Relaxed structures from a DFT study of the Frank partial of interstitial type in InP (F-43m)

They can include metastable forms and reference structures, such as a clean host or a free molecule. Learned potentials proposed many of the starting structures, and made any amorphous part.

A clean dipole's atoms and cell (156 In and 156 P atoms), relaxed in r2SCAN:
312
Lattice="21.7375 -22.0401 -0.013 21.8848 22.0401 -0.2162 0 0 8.3535" pbc="T T T"
In 27.714 7.318 -0.15
P 27.752 9.92 -0.18
P 24.991 -14.014 -0.059
In 27.487 -13.468 -0.062
P 27.481 -10.917 -0.052
In 29.978 -10.383 -0.055
P 12.983 -0.376 -0.06
P 22.811 2.973 -0.051
P 30.241 2.983 -0.079
In 25.273 3.805 -0.059
In 10.613 4.443 -0.056
P 25.296 6.384 -0.112
P 17.896 6.455 -0.069
In 20.361 7.211 -0.089
P 20.398 9.767 -0.123
In 22.837 10.578 -0.149
In 15.534 10.845 -0.092
P 15.537 13.395 -0.124
P 20.177 -10.547 -0.044
In 15.27 -9.877 -0.03
In 22.62 -9.758 -0.049
P 29.938 -7.799 -0.042
P 15.319 -7.296 -0.014
P 22.648 -7.207 -0.035
In 32.414 -7.209 -0.022
In 10.51 -6.953 0.002
In 25.121 -6.493 -0.036
In 17.734 -6.363 -0.025
In 5.714 -4.554 0.007
P 32.402 -4.614 0.041
P 10.583 -4.331 0.018
P 25.162 -3.918 -0.018
P 17.778 -3.793 -0.012
In 27.639 -3.188 -0.008
In 12.875 -3.005 -0.016
In 20.23 -2.959 -0.019
P 5.558 -2.054 0.013
P 20.284 -0.392 -0.015
In 22.74 0.404 0
In 15.392 0.499 0.008
P 15.369 3.103 -0.04
In 17.837 3.885 -0.044
P 10.607 7.052 -0.043
In 13.071 7.676 -0.045
P 13.051 10.259 -0.044
P 27.603 -0.568 0.077
In 30.043 0.241 0.203
In 34.002 1.731 1.417
In 36.453 -1.175 1.711
P 36.479 1.323 1.671
In 40.931 2.191 1.743
P 38.779 -2.088 1.773
P 33.751 4.184 1.826
In 36.056 5.309 1.792
P 23.902 19.883 1.805
In 21.559 20.778 1.803
P 36.113 -5.189 1.895
In 38.595 -4.604 1.865
P 6.609 1.346 1.905
P 28.968 6.499 1.939
In 31.193 7.878 1.855
P 24.09 9.78 1.939
P 31.295 10.458 1.865
In 26.503 10.709 1.909
P 19.194 13.155 1.927
P 26.549 13.283 1.886
In 21.624 13.949 1.903
In 28.896 14.404 1.871
P 21.61 16.49 1.863
In 24.002 17.345 1.852
P 21.371 -20.771 1.986
P 26.131 -17.394 2.006
P 18.975 -17.312 2.003
In 21.363 -16.464 2.008
P 28.664 -14.41 2.016
P 14.139 -14.203 2.047
P 21.369 -13.93 2.027
In 16.505 -13.192 2.036
In 23.8 -13.153 2.025
P 31.142 -11.377 2.033
P 23.821 -10.617 2.039
In 26.302 -9.983 2.036
In 18.941 -9.74 2.048
In 28.784 -6.793 2.049
In 6.85 -1.102 1.961
In 11.739 0.444 2.042
In 4.24 2.139 1.988
P 26.522 2.949 2.034
P 19.092 3.029 2.042
P 11.62 3.192 2.027
In 21.562 3.816 2.035
In 28.969 3.855 2
In 14.111 3.993 2.042
In 6.911 5.079 2.006
P 21.607 6.379 1.999
P 14.188 6.615 2.04
In 24.054 7.213 1.975
In 16.665 7.325 2.018
In 9.441 8.077 2.039
P 16.703 9.896 1.995
In 19.169 10.608 1.964
In 11.882 11.253 2.048
In 14.358 14.317 1.964
P 16.526 -10.639 2.055
In 11.679 -10.293 2.059
P 33.588 -8.205 2.055
P 11.773 -7.709 2.068
P 26.303 -7.421 2.051
P 18.974 -7.183 2.062
In 14.072 -6.481 2.072
In 21.422 -6.364 2.056
P 7.099 -5.075 2.078
P 28.789 -4.199 2.075
P 14.098 -3.872 2.079
P 21.47 -3.804 2.068
In 23.939 -3.035 2.073
In 16.531 -2.944 2.073
P 23.966 -0.461 2.096
P 16.621 -0.364 2.091
In 26.41 0.359 2.146
In 19.062 0.46 2.077
In 9.388 -3.731 2.18
In 31.267 -3.555 2.157
P 31.124 -0.935 2.335
P 9.439 -1.1 2.399
In 33.285 -0.066 3.439
P 35.133 -1.784 3.795
P 39.88 1.29 3.835
In 37.539 2.162 3.775
In 39.887 -1.233 3.872
In 32.367 4.598 3.93
P 37.328 4.662 3.876
P 32.443 7.197 3.936
In 34.725 8.472 3.919
P 25.227 16.542 3.94
P 20.494 19.902 3.913
In 22.491 -19.87 4.047
In 34.922 -4.281 3.981
P 5.562 -2.034 3.959
In 27.714 7.315 4.026
P 27.751 9.915 3.998
In 22.836 10.578 4.025
In 30.044 11.145 3.96
P 22.852 13.129 3.991
In 18.008 14.032 4.015
In 25.258 14.003 3.969
P 18.026 16.563 3.969
In 20.443 17.36 3.954
P 22.533 -17.333 4.09
In 17.804 -16.469 4.098
In 24.943 -16.533 4.082
P 24.992 -14.014 4.105
P 17.761 -13.941 4.123
In 27.488 -13.468 4.099
In 20.17 -13.09 4.12
P 27.481 -10.916 4.12
P 20.178 -10.547 4.135
In 29.978 -10.382 4.125
In 15.264 -9.876 4.143
In 22.621 -9.758 4.131
P 29.938 -7.798 4.136
P 22.649 -7.207 4.144
In 25.122 -6.493 4.143
In 5.693 -4.534 4.122
In 3.175 -1.244 4.052
P 3.088 1.273 4.052
In 7.713 1.705 4.126
P 22.812 2.972 4.128
P 30.241 2.985 4.097
P 15.364 3.099 4.13
In 25.273 3.804 4.119
In 17.835 3.881 4.124
P 8.072 4.204 4.116
In 10.606 4.431 4.105
P 25.296 6.383 4.066
P 17.895 6.452 4.106
P 10.6 7.043 4.12
In 20.36 7.21 4.085
In 13.065 7.67 4.127
P 20.397 9.766 4.053
P 13.048 10.255 4.13
In 15.532 10.843 4.083
P 15.537 13.393 4.052
P 12.921 -10.995 4.155
P 8.263 -8.326 4.177
P 15.315 -7.295 4.155
In 32.415 -7.208 4.155
In 10.54 -7.046 4.179
In 17.731 -6.363 4.151
P 32.402 -4.612 4.218
P 10.669 -4.46 4.224
P 25.162 -3.918 4.16
P 17.773 -3.793 4.159
In 27.64 -3.188 4.169
In 12.897 -3.026 4.193
In 20.228 -2.96 4.155
P 12.934 -0.379 4.212
P 20.289 -0.394 4.167
In 22.743 0.404 4.179
In 15.364 0.494 4.166
P 27.604 -0.567 4.253
P 9.492 -0.192 4.392
In 30.045 0.242 4.381
In 33.982 1.729 5.587
P 38.752 -2.094 5.95
In 36.433 -1.175 5.889
P 36.458 1.322 5.85
In 40.977 2.18 5.917
In 38.588 -4.61 6.041
P 33.746 4.184 6.001
In 36.051 5.311 5.965
In 31.195 7.877 6.035
P 31.297 10.456 6.047
In 28.862 14.381 6.042
P 21.637 16.505 6.042
In 24.032 17.372 6.033
In 21.655 20.781 5.98
P 36.106 -5.193 6.072
P 8.793 -1.336 6.104
P 28.968 6.5 6.117
P 24.082 9.774 6.115
In 19.183 10.623 6.141
In 26.495 10.697 6.086
P 19.208 13.17 6.104
P 26.527 13.266 6.061
In 21.639 13.963 6.08
In 14.354 14.313 6.141
P 21.434 -20.763 6.156
P 26.097 -17.356 6.184
P 18.987 -17.321 6.18
In 21.373 -16.469 6.184
P 28.652 -14.383 6.193
P 14.137 -14.201 6.217
P 21.375 -13.934 6.204
In 16.501 -13.188 6.212
In 23.808 -13.165 6.201
P 31.141 -11.389 6.21
P 16.523 -10.635 6.229
P 23.823 -10.626 6.216
In 26.303 -9.989 6.213
In 18.939 -9.738 6.224
P 33.584 -8.211 6.231
P 26.303 -7.426 6.228
P 18.973 -7.181 6.237
In 28.783 -6.793 6.226
In 21.42 -6.362 6.232
P 6.995 -5.111 6.235
In 9.271 -3.868 6.248
P 21.467 -3.802 6.244
In 23.937 -3.035 6.249
P 2.146 -2.125 6.198
In 6.286 -1.162 6.168
In 19.048 0.458 6.248
In 11.638 0.695 6.237
P 6.329 1.305 6.158
In 4.039 2.202 6.182
P 26.524 2.949 6.211
P 19.082 3.028 6.219
P 11.702 3.347 6.201
In 21.555 3.812 6.212
In 28.971 3.856 6.177
In 14.176 4.059 6.218
In 6.883 5.118 6.184
P 21.601 6.376 6.175
P 14.219 6.663 6.217
In 24.049 7.208 6.152
In 16.689 7.354 6.194
In 9.44 8.059 6.216
P 16.718 9.92 6.172
In 11.879 11.246 6.224
In 11.68 -10.295 6.259
P 11.776 -7.713 6.285
In 14.079 -6.496 6.251
P 28.789 -4.198 6.252
P 14.125 -3.893 6.271
In 31.267 -3.555 6.334
In 16.544 -2.945 6.254
P 23.968 -0.461 6.274
P 16.601 -0.365 6.257
In 26.412 0.359 6.323
P 31.127 -0.935 6.513
In 33.285 -0.062 7.627
P 9.636 -0.14 7.68
In 37.541 2.166 7.938
P 35.132 -1.784 7.982
In 39.886 -1.232 8.027
P 39.883 1.292 7.995
P 37.326 4.666 8.049
P 20.494 19.902 8.048
In 7.87 1.702 8.084
In 32.368 4.593 8.109
P 32.445 7.191 8.114
In 34.73 8.456 8.098
In 30.044 11.159 8.135
P 25.236 16.541 8.127
P 18.025 16.563 8.143
In 20.44 17.361 8.122
In 34.922 -4.281 8.16
P 8.082 4.217 8.246
P 22.853 13.129 8.171
In 18.009 14.033 8.191
In 25.26 14.002 8.154
In 22.476 -19.87 8.273
P 22.532 -17.333 8.277
In 17.804 -16.469 8.266
In 24.942 -16.533 8.287
P 17.761 -13.94 8.296
In 20.17 -13.089 8.293
P 12.937 -11.015 8.334
P 8.263 -8.305 8.344
In 3.173 -1.245 8.341
P 3.068 1.269 8.297

A clean dipole's atoms and cell (156 In and 156 P atoms), relaxed in r2SCAN:
312
Lattice="21.7379 -22.0401 -0.0132 21.8847 22.0401 -0.2163 0 0 8.3535" pbc="T T T"
In 28.322 7.309 -0.164
P 28.36 9.909 -0.193
In 23.445 10.572 -0.165
P 28.09 -10.922 -0.07
P 20.787 -10.554 -0.056
In 30.587 -10.389 -0.066
In 23.23 -9.764 -0.059
P 30.547 -7.804 -0.055
P 23.421 2.966 -0.062
P 30.85 2.979 -0.094
P 15.973 3.092 -0.06
In 25.882 3.798 -0.072
In 18.444 3.875 -0.066
P 18.503 6.446 -0.085
P 25.905 6.377 -0.125
P 11.209 7.036 -0.07
In 20.968 7.203 -0.106
In 13.674 7.664 -0.064
P 21.006 9.759 -0.138
P 13.657 10.248 -0.06
In 16.141 10.836 -0.107
P 16.145 13.387 -0.138
P 15.924 -7.301 -0.035
P 23.258 -7.213 -0.047
In 33.023 -7.214 -0.035
In 11.149 -7.052 -0.011
In 25.731 -6.499 -0.048
In 18.34 -6.369 -0.04
P 33.011 -4.619 0.027
P 11.278 -4.467 0.034
P 25.771 -3.924 -0.031
P 18.382 -3.799 -0.032
In 28.249 -3.194 -0.022
In 13.506 -3.033 0.003
In 20.837 -2.966 -0.035
P 13.543 -0.385 0.022
P 20.898 -0.4 -0.023
In 23.352 0.397 -0.011
In 15.973 0.488 -0.024
P 28.213 -0.573 0.063
P 10.1 -0.199 0.202
In 30.654 0.235 0.191
In 34.59 1.723 1.397
In 37.041 -1.181 1.699
P 37.067 1.316 1.66
P 39.361 -2.1 1.76
P 34.355 4.177 1.811
In 36.66 5.304 1.774
In 31.804 7.87 1.845
In 24.641 17.365 1.843
In 22.263 20.775 1.79
In 19.701 -19.866 1.944
P 36.715 -5.199 1.882
P 9.401 -1.342 1.915
P 29.577 6.494 1.926
P 24.691 9.768 1.925
P 31.906 10.45 1.857
In 27.104 10.69 1.895
P 19.816 13.164 1.914
P 27.135 13.26 1.871
In 22.248 13.956 1.89
P 22.246 16.498 1.852
In 17.459 17.424 1.864
P 22.043 -20.769 1.966
P 19.595 -17.327 1.99
In 21.982 -16.476 1.994
P 29.261 -14.389 2.002
P 14.745 -14.208 2.027
P 21.984 -13.94 2.014
In 17.11 -13.194 2.022
In 24.417 -13.171 2.01
P 31.75 -11.395 2.019
P 17.132 -10.641 2.039
P 24.432 -10.632 2.025
In 26.912 -9.996 2.023
In 19.548 -9.744 2.033
P 34.193 -8.217 2.041
P 26.912 -7.432 2.038
P 19.582 -7.187 2.047
In 29.392 -6.799 2.035
In 22.029 -6.368 2.042
P 7.603 -5.118 2.045
P 2.755 -2.131 2.008
In 6.894 -1.168 1.977
In 12.247 0.689 2.046
P 6.937 1.298 1.968
In 4.647 2.196 1.992
P 27.133 2.943 2.021
P 19.69 3.021 2.029
P 12.31 3.34 2.011
In 22.164 3.806 2.021
In 29.579 3.85 1.987
In 14.785 4.053 2.028
P 4.968 4.678 2.006
In 7.492 5.111 1.993
P 22.21 6.369 1.985
P 14.828 6.657 2.026
In 24.657 7.202 1.962
In 17.298 7.347 2.004
In 10.049 8.052 2.026
P 17.327 9.913 1.981
In 19.792 10.617 1.951
In 12.488 11.24 2.034
In 14.963 14.306 1.951
In 12.289 -10.301 2.068
In 7.586 -7.665 2.067
P 12.385 -7.719 2.094
In 14.688 -6.502 2.061
P 29.398 -4.205 2.061
In 9.88 -3.875 2.057
P 14.734 -3.899 2.08
P 22.076 -3.809 2.053
In 31.876 -3.561 2.144
In 17.153 -2.952 2.064
In 24.546 -3.041 2.058
P 24.577 -0.467 2.084
P 17.21 -0.371 2.066
In 27.021 0.353 2.133
In 19.656 0.452 2.057
P 31.736 -0.941 2.323
In 33.894 -0.069 3.438
P 10.244 -0.145 3.489
In 38.15 2.159 3.748
P 35.74 -1.79 3.792
In 40.495 -1.238 3.837
P 40.491 1.285 3.805
In 8.479 1.696 3.893
In 32.977 4.586 3.918
P 37.934 4.66 3.859
P 33.053 7.184 3.924
In 30.653 11.153 3.945
P 25.845 16.534 3.937
In 21.049 17.355 3.932
P 21.102 19.896 3.858
In 35.531 -4.287 3.97
In 28.323 7.312 4.013
P 21.006 9.76 4.041
P 28.361 9.914 3.984
In 23.446 10.572 4.014
P 23.461 13.122 3.981
P 16.146 13.388 4.039
In 18.617 14.027 4.001
In 25.868 13.996 3.963
P 18.634 16.557 3.953
In 23.084 -19.877 4.083
P 23.141 -17.339 4.087
In 18.412 -16.475 4.076
In 25.551 -16.539 4.096
P 25.6 -14.02 4.104
P 18.37 -13.946 4.105
In 13.454 -13.59 4.124
In 28.096 -13.475 4.101
In 20.779 -13.096 4.102
P 13.546 -11.021 4.144
P 28.09 -10.923 4.111
P 20.786 -10.553 4.119
In 30.587 -10.389 4.108
In 15.879 -9.883 4.133
In 23.229 -9.764 4.113
P 30.547 -7.805 4.12
P 15.928 -7.302 4.149
P 23.257 -7.213 4.128
In 33.023 -7.215 4.141
In 25.73 -6.499 4.127
In 18.343 -6.369 4.138
P 25.771 -3.925 4.145
In 13.484 -3.011 4.147
In 20.839 -2.965 4.144
P 13.592 -0.382 4.102
P 20.893 -0.399 4.148
P 3.676 1.263 4.107
P 23.42 2.966 4.112
P 30.849 2.977 4.084
P 15.977 3.097 4.123
In 25.882 3.799 4.104
In 18.446 3.879 4.119
P 8.691 4.211 4.056
In 11.222 4.436 4.107
P 18.505 6.449 4.094
P 25.905 6.378 4.051
P 11.216 7.045 4.12
In 20.97 7.205 4.074
In 13.679 7.67 4.118
P 13.659 10.253 4.119
In 16.143 10.838 4.071
P 8.872 -8.311 4.153
In 11.118 -6.959 4.165
In 6.323 -4.56 4.17
P 33.011 -4.62 4.204
P 11.192 -4.337 4.181
P 18.387 -3.799 4.151
In 28.248 -3.195 4.155
P 6.167 -2.06 4.176
In 3.781 -1.251 4.151
P 28.212 -0.574 4.24
In 23.349 0.398 4.163
In 16.001 0.493 4.171
In 30.652 0.235 4.367
In 34.61 1.724 5.581
P 37.088 1.317 5.835
P 39.387 -2.095 5.936
In 37.061 -1.181 5.875
P 34.359 4.177 5.989
In 36.665 5.303 5.955
In 31.802 7.872 6.018
P 31.904 10.452 6.028
P 27.158 13.277 6.049
P 22.218 16.484 6.026
In 24.611 17.339 6.016
In 17.466 17.43 6.042
In 22.167 20.771 5.967
P 21.98 -20.777 6.149
In 19.655 -19.855 6.123
P 36.721 -5.195 6.059
In 7.459 -1.109 6.124
P 7.218 1.34 6.069
P 29.577 6.493 6.102
In 24.663 7.207 6.139
P 24.699 9.774 6.102
In 19.778 10.601 6.128
In 27.112 10.702 6.073
P 19.803 13.149 6.091
In 22.232 13.943 6.066
In 14.967 14.311 6.128
P 19.584 -17.318 6.166
In 21.972 -16.471 6.171
P 29.273 -14.416 6.179
P 14.748 -14.209 6.21
P 21.978 -13.936 6.19
In 17.114 -13.198 6.199
In 24.409 -13.159 6.187
P 31.751 -11.383 6.196
P 17.135 -10.645 6.219
P 24.43 -10.623 6.202
In 12.287 -10.299 6.223
In 26.911 -9.99 6.199
In 19.55 -9.746 6.211
P 34.197 -8.212 6.218
P 12.382 -7.716 6.232
P 26.912 -7.428 6.214
P 19.583 -7.189 6.225
In 29.393 -6.8 6.212
In 14.681 -6.487 6.235
In 22.031 -6.37 6.219
P 7.708 -5.081 6.241
P 29.398 -4.205 6.238
P 14.707 -3.879 6.242
P 22.079 -3.81 6.231
In 24.548 -3.041 6.235
In 17.14 -2.95 6.236
P 2.626 -2.164 6.185
In 12.348 0.437 6.205
In 19.671 0.454 6.24
In 4.848 2.132 6.151
P 27.131 2.942 6.198
P 19.701 3.023 6.205
P 12.228 3.186 6.19
In 22.171 3.809 6.199
In 29.578 3.849 6.163
In 14.72 3.986 6.205
P 5.002 4.64 6.182
In 7.52 5.072 6.169
P 22.216 6.373 6.162
P 14.797 6.609 6.203
In 17.273 7.318 6.181
In 10.05 8.071 6.202
P 17.312 9.89 6.158
In 12.491 11.246 6.212
In 7.62 -7.643 6.251
In 9.997 -3.737 6.344
In 31.876 -3.562 6.32
P 24.575 -0.467 6.259
P 17.23 -0.37 6.254
In 27.019 0.353 6.309
P 31.733 -0.942 6.498
P 10.048 -1.106 6.562
In 33.894 -0.072 7.603
In 38.147 2.156 7.938
P 35.742 -1.79 7.959
In 40.496 -1.239 8.035
P 40.489 1.283 7.999
P 37.937 4.656 8.039
In 35.531 -4.287 8.144
P 6.17 -2.04 8.122
In 32.976 4.592 8.093
P 33.052 7.191 8.099
In 30.653 11.139 8.123
In 25.867 13.997 8.133
P 25.835 16.536 8.103
P 18.635 16.556 8.133
In 21.051 17.354 8.118
P 21.103 19.895 8.077
In 23.1 -19.877 8.21
In 25.551 -16.54 8.245
In 3.783 -1.25 8.216
P 3.696 1.267 8.215
P 23.46 13.123 8.154
In 18.617 14.026 8.179
P 23.142 -17.339 8.253
In 18.413 -16.475 8.261
P 25.6 -14.021 8.267
P 18.37 -13.947 8.287
In 13.449 -13.574 8.299
In 28.097 -13.474 8.262
In 20.779 -13.096 8.283
P 13.53 -11.001 8.318
In 15.872 -9.882 8.306
P 8.871 -8.332 8.341
In 6.301 -4.54 8.285
In 8.322 1.698 8.289
P 8.681 4.198 8.279
In 11.215 4.425 8.268

A clean dipole's atoms and cell (156 In and 156 P atoms), relaxed in r2SCAN:
312
Lattice="21.7377 -22.0398 -0.1058 21.8859 22.0398 -0.228 0 0 8.3535" pbc="T T T"
In 30.284 -10.388 -0.157
P 30.547 2.979 -0.162
P 25.603 6.379 -0.178
In 28.02 7.313 -0.225
P 20.704 9.762 -0.172
In 23.143 10.573 -0.207
P 15.843 13.389 -0.153
P 25.296 -14.018 -0.148
In 27.793 -13.473 -0.149
P 27.787 -10.921 -0.144
In 22.925 -9.763 -0.133
P 30.244 -7.803 -0.145
P 22.954 -7.212 -0.126
In 32.72 -7.213 -0.133
In 25.427 -6.497 -0.128
P 32.708 -4.618 -0.063
P 25.468 -3.923 -0.11
P 18.083 -3.798 -0.124
In 27.945 -3.192 -0.104
In 20.536 -2.963 -0.118
P 13.289 -0.38 -0.062
P 20.589 -0.397 -0.103
In 23.045 0.399 -0.084
P 23.117 2.968 -0.119
P 15.674 3.098 -0.094
In 25.579 3.8 -0.133
In 18.143 3.88 -0.113
In 10.919 4.438 -0.063
P 18.202 6.45 -0.121
P 10.913 7.047 -0.071
In 20.667 7.206 -0.149
In 13.377 7.671 -0.087
P 13.357 10.254 -0.075
In 15.84 10.84 -0.131
P 27.911 -0.572 -0.011
P 8.388 4.213 -0.002
In 30.351 0.236 0.116
In 8.176 1.697 0.158
P 9.941 -0.146 0.56
In 34.288 1.724 1.32
In 36.74 -1.18 1.615
P 36.765 1.317 1.58
P 39.059 -2.099 1.676
In 41.283 2.175 1.659
P 34.053 4.178 1.739
In 36.357 5.305 1.7
P 36.412 -5.198 1.785
In 38.894 -4.615 1.751
In 31.501 7.871 1.771
P 31.604 10.451 1.782
In 26.801 10.692 1.842
P 26.833 13.261 1.828
In 29.168 14.377 1.795
P 21.943 16.499 1.835
In 24.338 17.366 1.817
In 21.961 20.776 1.808
P 21.739 -20.767 1.926
P 19.292 -17.325 1.925
In 21.679 -16.474 1.934
P 28.958 -14.387 1.946
P 21.68 -13.939 1.948
In 24.114 -13.169 1.948
P 31.447 -11.394 1.926
In 26.609 -9.994 1.948
P 33.89 -8.216 1.941
In 29.089 -6.797 1.947
In 29.277 3.851 1.919
P 21.907 6.371 1.94
P 29.275 6.495 1.863
In 24.355 7.203 1.91
P 24.388 9.769 1.882
In 19.489 10.618 1.918
P 19.514 13.165 1.891
In 21.945 13.957 1.86
In 14.66 14.307 1.938
P 14.442 -14.206 1.964
In 16.807 -13.192 1.952
P 16.828 -10.639 1.964
P 24.128 -10.63 1.952
In 11.986 -10.3 1.967
In 19.244 -9.743 1.958
P 12.081 -7.718 1.955
P 26.609 -7.43 1.957
P 19.278 -7.186 1.964
In 14.384 -6.501 1.967
In 21.726 -6.367 1.962
P 7.3 -5.116 2.033
P 29.095 -4.203 1.978
In 9.576 -3.873 1.999
P 14.43 -3.898 1.957
P 21.773 -3.807 1.972
In 16.85 -2.95 1.966
In 24.243 -3.04 1.98
P 2.452 -2.13 2.05
P 24.274 -0.465 2.009
P 16.907 -0.37 1.971
In 19.353 0.454 1.983
In 11.946 0.691 1.995
In 4.344 2.197 2.048
P 26.83 2.944 1.958
P 19.388 3.023 1.979
P 12.008 3.342 2.032
In 21.861 3.807 1.967
In 14.482 4.054 2.003
P 4.665 4.679 2.047
P 14.525 6.659 2.001
In 16.995 7.349 1.97
In 9.746 8.054 2.027
P 17.024 9.915 1.956
In 12.185 11.241 2.021
In 31.573 -3.559 2.056
P 9.099 -1.341 2.138
In 6.591 -1.166 2.077
In 26.718 0.354 2.059
P 6.634 1.3 2.082
In 7.189 5.113 2.062
P 31.431 -0.94 2.246
In 33.591 -0.069 3.358
P 35.44 -1.788 3.708
P 40.186 1.284 3.733
In 37.846 2.158 3.67
In 40.194 -1.238 3.754
P 9.797 -0.196 3.85
In 32.674 4.592 3.845
P 37.635 4.658 3.78
In 35.031 8.467 3.826
In 35.229 -4.286 3.875
P 32.75 7.191 3.853
P 28.057 9.91 3.928
In 30.35 11.14 3.876
P 23.158 13.124 3.95
In 25.565 13.998 3.922
P 25.533 16.537 3.911
P 18.332 16.557 3.944
In 20.749 17.355 3.92
P 20.801 19.896 3.874
In 22.797 -19.875 4.039
P 22.839 -17.337 4.028
In 18.11 -16.473 4.011
In 25.248 -16.538 4.044
P 25.297 -14.019 4.042
P 18.067 -13.945 4.036
In 27.793 -13.473 4.043
In 20.476 -13.094 4.035
P 27.787 -10.921 4.037
P 20.484 -10.552 4.044
In 30.284 -10.387 4.016
In 22.926 -9.762 4.04
P 30.244 -7.803 4.031
P 22.955 -7.212 4.048
In 32.72 -7.213 4.043
In 25.427 -6.497 4.047
P 10.975 -4.465 4.021
In 13.203 -3.032 4.037
P 13.24 -0.384 4.02
P 30.547 2.98 4.015
In 25.579 3.8 4.042
P 25.602 6.378 3.998
In 20.666 7.204 4.03
In 28.02 7.31 3.952
P 20.703 9.761 4.006
In 23.142 10.573 3.973
In 15.838 10.838 4.047
P 15.842 13.388 4.024
In 18.314 14.027 3.98
P 13.227 -11 4.065
In 15.569 -9.88 4.055
P 8.568 -8.331 4.1
P 15.62 -7.3 4.06
In 10.845 -7.051 4.063
In 18.037 -6.367 4.053
P 32.708 -4.618 4.114
In 5.998 -4.538 4.148
P 25.468 -3.923 4.065
P 18.079 -3.797 4.059
In 27.946 -3.192 4.073
In 20.533 -2.965 4.062
P 20.595 -0.399 4.069
In 23.049 0.399 4.09
In 15.67 0.489 4.061
In 8.018 1.7 4.116
P 23.118 2.968 4.055
P 15.671 3.094 4.089
In 18.142 3.876 4.072
P 8.378 4.199 4.128
In 10.912 4.426 4.13
P 18.201 6.447 4.057
P 10.906 7.038 4.12
In 13.371 7.665 4.095
P 13.354 10.25 4.104
In 3.481 -1.248 4.194
P 27.909 -0.572 4.166
P 3.394 1.269 4.178
P 5.869 -2.037 4.287
In 30.348 0.237 4.292
In 34.308 1.726 5.501
In 36.76 -1.18 5.792
P 9.744 -1.105 5.842
P 36.785 1.319 5.758
In 41.238 2.186 5.832
In 38.902 -4.609 5.928
P 39.085 -2.093 5.853
P 34.057 4.178 5.914
In 36.363 5.304 5.873
P 36.419 -5.194 5.962
P 29.274 6.495 6.041
In 31.5 7.873 5.95
P 31.601 10.453 5.964
In 26.809 10.704 6.019
P 26.855 13.278 6.003
In 21.93 13.944 6.037
In 29.202 14.398 5.965
P 21.916 16.485 6.014
In 24.308 17.34 5.998
In 21.866 20.773 5.984
P 21.676 -20.776 6.096
P 19.28 -17.317 6.102
In 21.668 -16.469 6.111
P 28.97 -14.414 6.123
P 14.445 -14.208 6.134
P 21.675 -13.934 6.124
In 16.811 -13.197 6.128
In 24.105 -13.157 6.124
P 31.448 -11.382 6.103
P 16.832 -10.644 6.138
P 24.126 -10.621 6.129
In 26.608 -9.988 6.125
In 19.247 -9.745 6.134
P 33.894 -8.211 6.118
P 26.609 -7.426 6.134
P 19.28 -7.187 6.139
In 29.09 -6.798 6.124
In 14.377 -6.485 6.147
In 21.727 -6.369 6.139
P 14.404 -3.877 6.149
P 21.776 -3.808 6.148
In 9.693 -3.736 6.066
In 16.837 -2.948 6.147
P 16.927 -0.369 6.137
P 26.829 2.944 6.135
In 21.868 3.811 6.143
In 29.276 3.851 6.096
P 21.913 6.374 6.117
In 24.36 7.208 6.087
In 16.97 7.32 6.146
P 24.396 9.775 6.058
P 17.009 9.891 6.132
In 19.475 10.602 6.095
P 19.5 13.15 6.068
In 14.664 14.312 6.114
In 11.984 -10.298 6.166
P 12.079 -7.714 6.171
P 7.405 -5.08 6.19
P 29.095 -4.203 6.155
In 31.573 -3.56 6.232
In 24.245 -3.04 6.156
P 2.323 -2.162 6.225
P 24.272 -0.465 6.187
In 12.045 0.439 6.19
In 26.716 0.354 6.237
In 19.368 0.455 6.154
In 4.545 2.134 6.243
P 19.398 3.024 6.156
P 11.926 3.188 6.206
In 14.417 3.988 6.179
P 4.699 4.642 6.225
In 7.217 5.074 6.239
P 14.494 6.61 6.177
In 9.747 8.072 6.204
In 12.188 11.248 6.198
In 7.156 -1.107 6.285
P 6.914 1.342 6.336
P 31.429 -0.94 6.421
In 33.592 -0.07 7.523
P 35.44 -1.789 7.875
P 40.189 1.287 7.926
In 37.847 2.16 7.86
In 35.229 -4.286 8.049
In 40.193 -1.236 7.953
In 32.674 4.589 8.02
P 37.632 4.661 7.961
P 32.751 7.187 8.028
In 35.037 8.451 8.001
P 28.059 9.915 8.106
In 30.35 11.154 8.055
P 23.159 13.124 8.123
In 25.565 13.997 8.091
P 25.542 16.536 8.077
P 18.331 16.558 8.123
In 20.747 17.356 8.106
P 20.8 19.898 8.093
In 22.781 -19.875 8.166
P 22.838 -17.337 8.194
In 18.109 -16.474 8.196
In 25.247 -16.537 8.193
P 18.066 -13.945 8.217
In 20.475 -13.094 8.216
P 13.242 -11.02 8.24
P 20.483 -10.552 8.223
In 15.575 -9.881 8.227
P 15.625 -7.3 8.229
In 10.815 -6.958 8.241
In 18.04 -6.368 8.228
P 10.889 -4.336 8.227
In 13.181 -3.01 8.246
P 5.863 -2.059 8.232
In 15.698 0.494 8.219
In 18.315 14.028 8.158
P 8.569 -8.31 8.287
In 6.019 -4.559 8.262
In 3.478 -1.25 8.259
P 3.372 1.264 8.286

The stacking fault alone (7 In and 7 P atoms), relaxed in r2SCAN:
14
Lattice="3.6172 0 2.0884 0 23.8892 0 0 0 4.1768" pbc="T T T"
In 2.11 8.96 2.088
P 2.11 11.518 2.088
In 2.11 19.194 2.088
P 2.11 21.759 2.088
P 3.315 1.277 4.177
In 0.904 2.134 4.177
P 0.904 4.699 4.177
In 3.315 5.55 4.177
P 3.315 8.108 4.177
In 0.904 12.37 4.177
P 0.904 14.928 4.177
In 3.315 15.78 4.177
P 3.315 18.337 4.177
In 3.315 22.61 4.177
